Relaxed structures from a DFT study of interstitial H near the interface of SiO2 on GaN(1-100)

They can include metastable forms and reference structures, such as a clean host or a free molecule. Learned potentials proposed many of the starting structures, and made any amorphous part.

A periodic cell (Ga160H9N160O140Si70, net moment 1 μB), relaxed in HSE06:
539
Lattice="12.7344 10.3688 0 -12.7344 10.3688 0 -0.7418 0.9081 25.2844" pbc="T T T"
N -1.844 4.697 0.408
N -1.837 15.068 0.421
Ga -1.831 2.722 0.589
N 4.582 4.835 0.626
Ga -1.807 7.931 0.63
Ga 1.396 8.041 0.591
N -1.884 9.888 0.646
N 10.852 9.883 0.646
N -11.27 10.03 0.602
N 1.464 10.033 0.602
Ga -1.827 13.095 0.598
N 4.569 15.202 0.631
Ga 1.393 18.408 0.607
Ga 1.406 2.788 0.684
N -5.031 4.6 0.691
N 1.399 4.741 0.662
Ga -5.017 8.017 0.663
Ga 7.742 8.012 0.698
Ga 1.404 13.16 0.692
N -5.017 14.975 0.7
N 1.395 15.112 0.676
Ga -1.8 18.298 0.655
Ga -8.188 8.052 0.804
Ga 4.563 8.056 0.784
N -8.111 10.007 0.826
N 4.623 10.011 0.827
Ga -8.138 13.246 0.802
Ga 4.592 13.245 0.807
N -5.038 9.986 0.9
N 7.696 9.982 0.905
Ga -5.001 13.064 0.945
Ga 7.728 13.058 0.937
Ga -0.214 0.232 1.494
Ga -3.407 5.357 1.524
Ga -0.252 5.419 1.455
Ga -0.215 10.603 1.496
Ga -3.394 15.727 1.546
Ga -0.251 15.788 1.475
N -0.224 2.182 1.566
Ga -6.568 5.421 1.649
Ga 2.974 5.476 1.581
N -3.416 7.307 1.575
N -0.187 7.372 1.558
N 2.934 7.418 1.638
N -0.223 12.553 1.579
Ga 2.966 15.844 1.599
N -3.389 17.675 1.628
N -0.184 17.739 1.59
Ga 6.174 5.423 1.652
N -6.579 7.365 1.682
N 6.162 7.367 1.685
Ga -9.746 10.645 1.69
Ga -3.389 10.582 1.717
Ga 2.987 10.65 1.69
Ga 9.346 10.574 1.719
N -3.329 12.525 1.727
N 9.402 12.517 1.716
N -9.749 12.595 1.678
N 2.981 12.6 1.688
N 2.918 17.785 1.675
Ga -6.587 10.633 1.835
Ga 6.146 10.632 1.838
N -6.62 12.572 1.834
N 6.111 12.57 1.834
N -0.23 4.778 3.334
Ga -0.224 2.814 3.406
N -3.4 4.765 3.395
N 2.984 4.801 3.417
Ga -3.419 7.97 3.404
Ga -0.204 7.996 3.39
N -0.207 9.965 3.374
Ga -0.223 13.188 3.419
N -3.384 15.14 3.42
N -0.229 15.151 3.354
N 2.97 15.175 3.439
Ga -0.202 18.367 3.425
N -0.206 20.33 3.37
Ga -3.367 2.814 3.509
Ga 2.972 2.847 3.495
Ga -9.793 8.019 3.502
Ga -6.582 7.996 3.519
Ga 2.967 8.025 3.458
Ga 6.162 7.995 3.523
Ga 9.352 7.964 3.466
N -3.386 9.929 3.519
N 9.349 9.921 3.521
N -9.764 9.975 3.497
N 2.967 9.983 3.498
Ga -3.361 13.188 3.523
Ga 2.966 13.218 3.508
N -6.577 15.168 3.493
N 6.149 15.167 3.49
N -6.585 9.946 3.609
N 6.147 9.946 3.611
Ga -6.583 13.218 3.607
Ga 6.148 13.217 3.607
Ga -1.802 5.408 4.312
Ga 1.362 5.419 4.31
N -1.822 7.358 4.281
N 1.389 7.371 4.325
Ga 1.352 15.792 4.345
N -1.775 2.163 4.391
N 1.359 2.19 4.361
Ga -4.968 5.418 4.383
Ga 4.549 5.439 4.397
N -8.196 7.384 4.425
N -4.975 7.365 4.413
N 4.542 7.386 4.422
N 7.765 7.363 4.421
Ga -11.38 10.606 4.363
Ga -1.771 10.591 4.377
Ga 1.35 10.614 4.371
Ga 10.963 10.579 4.372
N -1.772 12.547 4.416
N -4.958 12.555 4.45
N 1.356 12.57 4.386
N 7.775 12.552 4.445
Ga -4.964 15.787 4.391
Ga -1.788 15.783 4.35
Ga 4.547 15.807 4.402
N -1.776 17.733 4.39
N 1.356 17.744 4.415
Ga -8.193 10.613 4.457
Ga -4.964 10.594 4.453
Ga 4.538 10.613 4.461
Ga 7.77 10.592 4.452
N -8.196 12.568 4.457
N 4.537 12.569 4.461
Ga -1.86 8.008 6.098
Ga 1.419 8.011 6.145
Ga -1.809 2.796 6.216
Ga 1.379 2.805 6.199
N -1.832 4.738 6.156
N 1.395 4.748 6.153
N -4.974 4.786 6.227
N 4.56 4.797 6.238
N -11.364 9.974 6.21
N -1.784 9.952 6.225
N 1.364 9.96 6.218
N 10.951 9.963 6.22
Ga -1.788 13.191 6.245
Ga 1.358 13.196 6.228
N -4.97 15.155 6.234
N -1.794 15.15 6.204
N 1.363 15.155 6.198
N 4.559 15.164 6.241
Ga -1.778 18.376 6.233
Ga 1.371 18.386 6.25
Ga -8.186 8.017 6.266
Ga -4.98 8.008 6.256
Ga 4.544 8.014 6.269
Ga 7.758 8.008 6.257
N -8.183 9.966 6.274
N -4.97 9.961 6.279
N 4.539 9.966 6.28
N 7.756 9.959 6.275
Ga -8.179 13.211 6.272
Ga -4.964 13.2 6.273
Ga 4.55 13.209 6.276
Ga 7.765 13.199 6.268
N -0.235 7.214 6.713
N -0.215 2.196 7.144
Ga -0.22 5.317 7.055
Ga -3.373 5.416 7.142
Ga 2.945 5.427 7.133
N -9.777 12.558 7.148
Ga 2.951 15.803 7.138
Ga 6.166 15.797 7.15
N -6.584 7.379 7.169
N -3.361 7.374 7.152
N 2.934 7.385 7.204
N 6.147 7.38 7.167
Ga -9.782 10.605 7.161
Ga -6.58 10.609 7.162
Ga -3.367 10.606 7.165
Ga -0.206 10.573 7.192
Ga 2.942 10.606 7.174
Ga 6.148 10.608 7.162
Ga 9.36 10.599 7.157
N -0.215 12.541 7.171
N -6.569 12.567 7.165
N -3.375 12.563 7.189
N 2.949 12.563 7.154
N 6.161 12.567 7.164
N 9.35 12.554 7.182
Ga -6.57 15.797 7.151
Ga -3.375 15.791 7.154
Ga -0.216 15.795 7.151
N -3.368 17.744 7.157
N -0.198 17.748 7.203
N 2.954 17.756 7.201
Ga -0.205 20.974 7.153
H -0.188 7.521 7.708
Ga -0.219 2.851 8.971
N -3.365 4.8 8.992
N -0.213 4.828 8.954
N 2.947 4.808 8.972
Ga -6.579 8.022 9.008
Ga -3.332 8.032 8.993
Ga 6.145 8.022 9.006
N -9.776 9.973 8.99
N -6.584 9.973 8.986
N -3.37 9.987 9.001
N 2.951 9.984 9.009
N 6.148 9.973 8.985
N 9.357 9.975 8.989
Ga -9.776 13.215 8.966
Ga -6.57 13.216 8.992
Ga -3.394 13.216 9.026
Ga -0.222 13.204 8.994
Ga 2.97 13.22 8.972
Ga 6.172 13.216 8.992
Ga 9.351 13.213 9.016
N -6.566 15.169 8.992
N -3.382 15.164 8.999
N -0.218 15.164 8.995
N 2.961 15.176 8.973
N 6.18 15.17 8.992
Ga -3.361 18.388 8.988
N -0.203 20.339 8.985
Ga 2.942 8.038 9.079
N -0.2 10.049 9.078
Ga -0.178 18.389 9.055
Ga 2.961 18.397 9.057
Ga -0.096 8.136 9.419
N -1.792 2.214 9.934
N 1.367 2.188 9.856
Ga -4.953 5.419 9.931
Ga 1.37 5.479 9.921
Ga 4.555 5.454 9.873
N -4.951 7.374 9.862
N 7.767 7.368 9.862
Ga -11.355 10.589 9.93
Ga -8.183 10.601 9.904
Ga -4.994 10.631 9.88
Ga 4.557 10.601 9.914
Ga 7.742 10.632 9.871
Ga 10.951 10.619 9.903
N -8.171 12.564 9.864
N 1.384 12.584 9.881
N 4.573 12.564 9.869
N 7.749 12.59 9.947
Ga -4.968 15.785 9.935
Ga 1.373 15.83 9.91
Ga 4.567 15.819 9.873
Ga -1.789 5.438 9.95
N -8.176 7.4 9.979
N -1.791 7.393 10.039
N 4.558 7.404 9.979
Ga 1.408 10.635 9.989
Ga -1.808 10.652 9.956
N -4.995 12.589 9.954
N -1.81 12.603 9.962
Ga -1.803 15.787 9.954
N -1.777 17.742 9.95
N 1.404 17.776 10.076
N 1.501 7.408 10.269
Ga 1.374 2.875 11.638
Ga 7.773 8.045 11.646
N 1.352 4.83 11.723
N 4.557 4.816 11.676
Ga -4.955 8.046 11.653
N -8.201 9.968 11.722
N -5.009 9.992 11.681
N 4.534 9.969 11.735
N 7.724 9.99 11.67
N 10.951 9.964 11.717
Ga -8.184 13.226 11.662
Ga 4.56 13.229 11.667
Ga 1.383 13.267 11.657
N 1.365 15.225 11.725
N 4.567 15.185 11.677
Ga -1.788 2.862 11.773
N -4.94 4.788 11.792
N -1.822 4.81 11.804
Ga -8.155 8.035 11.844
N -11.348 9.943 11.753
N -1.792 9.975 11.768
N 1.391 9.957 11.812
Ga -5.022 13.215 11.814
Ga -1.795 13.241 11.799
Ga 7.719 13.214 11.807
N -4.948 15.158 11.796
N -1.827 15.186 11.813
Ga -1.774 18.384 11.77
Ga -1.799 8.025 11.857
Ga 4.577 8.033 11.852
Ga 1.414 18.393 12.01
Ga 1.464 8.037 12.153
N -9.784 12.604 12.515
N 2.96 12.619 12.53
N -0.165 2.153 12.612
N -6.48 7.345 12.612
N 6.253 7.343 12.617
Ga -3.42 10.602 12.624
Ga 9.33 10.594 12.584
N -0.159 12.541 12.626
N 9.343 12.527 12.632
Ga -6.59 15.756 12.649
Ga 6.154 15.758 12.646
N -3.411 17.805 12.647
Ga 2.98 5.419 12.656
N -3.434 7.431 12.697
Ga -9.773 10.624 12.711
Ga -6.603 10.555 12.663
Ga -0.203 10.569 12.731
Ga 2.979 10.642 12.744
Ga 6.14 10.555 12.667
N -6.645 12.519 12.718
N -3.402 12.536 12.655
N 6.098 12.521 12.719
Ga 2.992 15.798 12.653
Ga -0.201 20.924 12.687
Ga -3.391 5.447 12.82
Ga -0.212 5.38 12.763
Ga -3.396 15.826 12.814
Ga -0.211 15.757 12.756
N -0.239 17.709 12.906
N -0.244 7.335 12.96
N 3.102 17.753 13.1
N 3.132 7.371 13.16
H -3.384 12.818 13.635
H 9.371 12.796 13.615
Si 0.038 2.765 14.243
O 2.881 4.452 14.153
O -6.65 9.544 14.183
O 6.104 9.545 14.187
O -3.596 9.789 14.215
O 9.173 9.79 14.181
H -9.85 10.287 14.193
H 2.935 10.306 14.227
Si -9.841 13.236 14.158
Si 2.909 13.256 14.17
O -6.753 14.784 14.175
O 2.899 14.839 14.157
O 6.006 14.789 14.174
Si -3.508 18.567 14.25
O -0.191 4.342 14.256
Si -6.37 7.976 14.259
Si 6.386 7.977 14.261
Si -3.538 8.196 14.296
O -0.231 9.623 14.301
Si -6.981 13.215 14.323
Si 0.049 13.156 14.255
Si 5.77 13.222 14.323
O -0.181 14.734 14.261
O -0.223 19.998 14.263
Si -0.58 18.462 14.511
O -3.285 5.041 14.598
Si -0.597 8.089 14.556
O -3.295 15.417 14.592
O 1.509 2.303 14.776
O -8.462 12.728 14.813
O 1.521 12.698 14.79
O 4.288 12.747 14.824
O -7.533 7.084 14.938
Si 3.669 7.473 14.921
O -4.927 7.62 14.925
O 7.845 7.62 14.89
Si 3.628 17.864 14.882
O -2.123 18.137 14.932
O 5.247 7.083 14.976
O -2.146 7.783 14.978
O -1.081 1.932 15.053
O -1.068 12.312 15.057
O -6.062 12.538 15.43
O 6.692 12.538 15.423
O -9.044 8.926 15.681
O 3.71 8.912 15.706
O 0.153 7.389 15.791
O 2.841 16.835 15.839
O 0.162 17.776 15.76
O 2.878 6.444 15.875
Si -3.377 4.721 16.17
Si -3.393 15.092 16.162
O -4.834 4.148 16.54
O -4.851 14.523 16.527
Si -1.368 2.304 16.594
O -2.354 3.547 16.595
Si -1.378 12.678 16.594
O -2.376 13.911 16.58
Si -5.481 13.088 16.827
Si 7.27 13.079 16.826
O 8.245 11.857 17.148
O -4.509 11.866 17.161
O 0.029 2.728 17.266
O -3.11 5.887 17.254
Si -8.839 9.172 17.287
Si 3.907 9.168 17.309
O 0.009 13.112 17.278
O -3.121 16.248 17.254
Si 0.103 7.594 17.408
O -1.974 11.411 17.39
O 10.775 11.41 17.4
Si 0.093 17.97 17.379
Si 2.798 6.422 17.503
Si 2.781 16.797 17.47
O 0.403 9.171 17.602
O -9.943 10.3 17.648
O 0.395 19.544 17.593
O 2.802 10.3 17.658
O 1.242 16.969 17.93
O 1.257 6.598 17.955
O -9.107 7.717 17.96
O 3.638 7.718 17.991
O -7.454 9.637 18.008
O 5.292 9.637 18.024
O -6.47 13.333 18.061
O 6.277 13.311 18.058
O 3.414 15.478 18.147
O 3.43 5.106 18.184
O -1.245 7.294 18.219
Si -3.378 11.46 18.193
Si 9.365 11.451 18.192
O -1.256 17.666 18.189
Si -11.293 9.999 18.488
Si 1.448 10.002 18.493
Si -2.615 6.549 18.634
Si -2.618 16.918 18.627
Si 0.432 2.515 18.813
O -3.7 10.037 18.801
O 9.039 10.028 18.794
Si 0.429 12.89 18.818
O 1.64 3.481 19.117
O -3.792 7.526 19.142
O -11.912 11.348 19.069
O 0.823 11.354 19.062
O 1.639 13.856 19.114
O -3.797 17.891 19.14
O -3.308 12.617 19.322
O 9.42 12.602 19.328
Si 3.099 14.412 19.335
Si 3.1 4.031 19.358
O -8.592 13.182 19.405
O 4.142 13.195 19.38
Si -7.006 12.94 19.522
Si 5.724 12.938 19.517
Si -7.105 9.862 19.602
Si 5.634 9.859 19.619
O 1.849 9.027 19.689
O 1.845 19.39 19.682
O -0.784 2.943 19.762
Si -4.178 8.917 19.84
Si 8.562 8.913 19.84
O -6.693 11.401 19.841
O -0.777 13.313 19.781
O -2.307 5.606 19.937
O 6.027 11.403 19.86
O -2.301 15.985 19.937
O -5.792 9 20.043
O 6.951 9.005 20.057
Si -2.135 2.394 20.427
Si -2.138 12.772 20.432
O -8.417 9.575 20.528
O 4.325 9.557 20.542
O -6.343 13.804 20.727
O 6.38 13.807 20.721
O 3.12 4.68 20.826
Si -9.813 8.79 20.84
Si 2.923 8.783 20.848
O 3.128 15.065 20.801
O 3.302 7.237 20.925
O 3.318 17.617 20.916
O -1.847 11.292 20.968
O 10.904 11.285 20.963
O -4.574 5.331 21.153
O 5.474 5.828 21.227
O -3.312 9.112 21.211
O 9.434 9.107 21.206
O -4.57 15.711 21.156
O 5.477 16.204 21.23
Si -2.976 5.078 21.321
Si -2.971 15.459 21.324
O -2.649 3.498 21.479
Si 3.878 5.891 21.534
O -2.652 13.877 21.482
Si -6.043 15.167 21.538
Si 6.686 15.165 21.535
Si 3.879 16.268 21.528
O -0.675 9.001 21.771
Si -2.023 9.919 21.795
O -0.671 19.358 21.779
Si -2.014 20.283 21.793
O -10.669 9.159 22.148
O 2.065 9.166 22.149
O -2.397 5.755 22.707
O -2.386 16.133 22.711
Si 0.583 9.299 22.786
Si 0.586 19.659 22.793
O 3.49 5.79 23.112
O -12.419 10.873 23.122
O 0.314 10.882 23.12
O 3.476 16.166 23.104
O -6.026 15.048 23.16
O 6.7 15.043 23.158
O -2.21 10.423 23.312
O 10.524 10.42 23.308
O -4.522 11.048 23.829
O 8.21 11.036 23.832
O -7.306 11.079 23.888
O 5.426 11.07 23.892
O -10.104 11.261 23.851
O 2.629 11.267 23.852
O -4.472 6.601 23.951
O -4.457 16.968 23.955
Si -2.865 6.458 24.098
O -7.111 6.807 24.131
O 5.641 6.812 24.131
O 0.551 8.432 24.142
Si -2.852 16.829 24.108
Si -5.842 5.844 24.247
O 0.555 18.799 24.154
Si -2.989 11.405 24.289
Si 9.743 11.396 24.288
Si -11.637 11.655 24.265
Si 1.096 11.661 24.266
Si -5.827 16.216 24.252
O -2.647 2.589 24.366
O 0.788 2.847 24.367
Si 4.052 6.619 24.366
O -2.3 7.915 24.355
H -5.755 8.753 24.43
O -2.641 12.966 24.372
O 0.787 13.222 24.373
Si 4.033 16.985 24.369
O -2.289 18.285 24.378
O -9.258 8.094 24.525
O 3.499 8.1 24.503
H 7.043 8.726 24.468
Si -5.874 11.543 24.545
Si 6.859 11.532 24.547
Si -8.703 11.671 24.503
Si 4.031 11.673 24.504
O -8.657 13.262 24.547
O 4.077 13.265 24.549
O -5.781 13.114 24.664
O 6.948 13.104 24.659
H 0.69 5.981 24.98
H 0.685 16.356 24.995
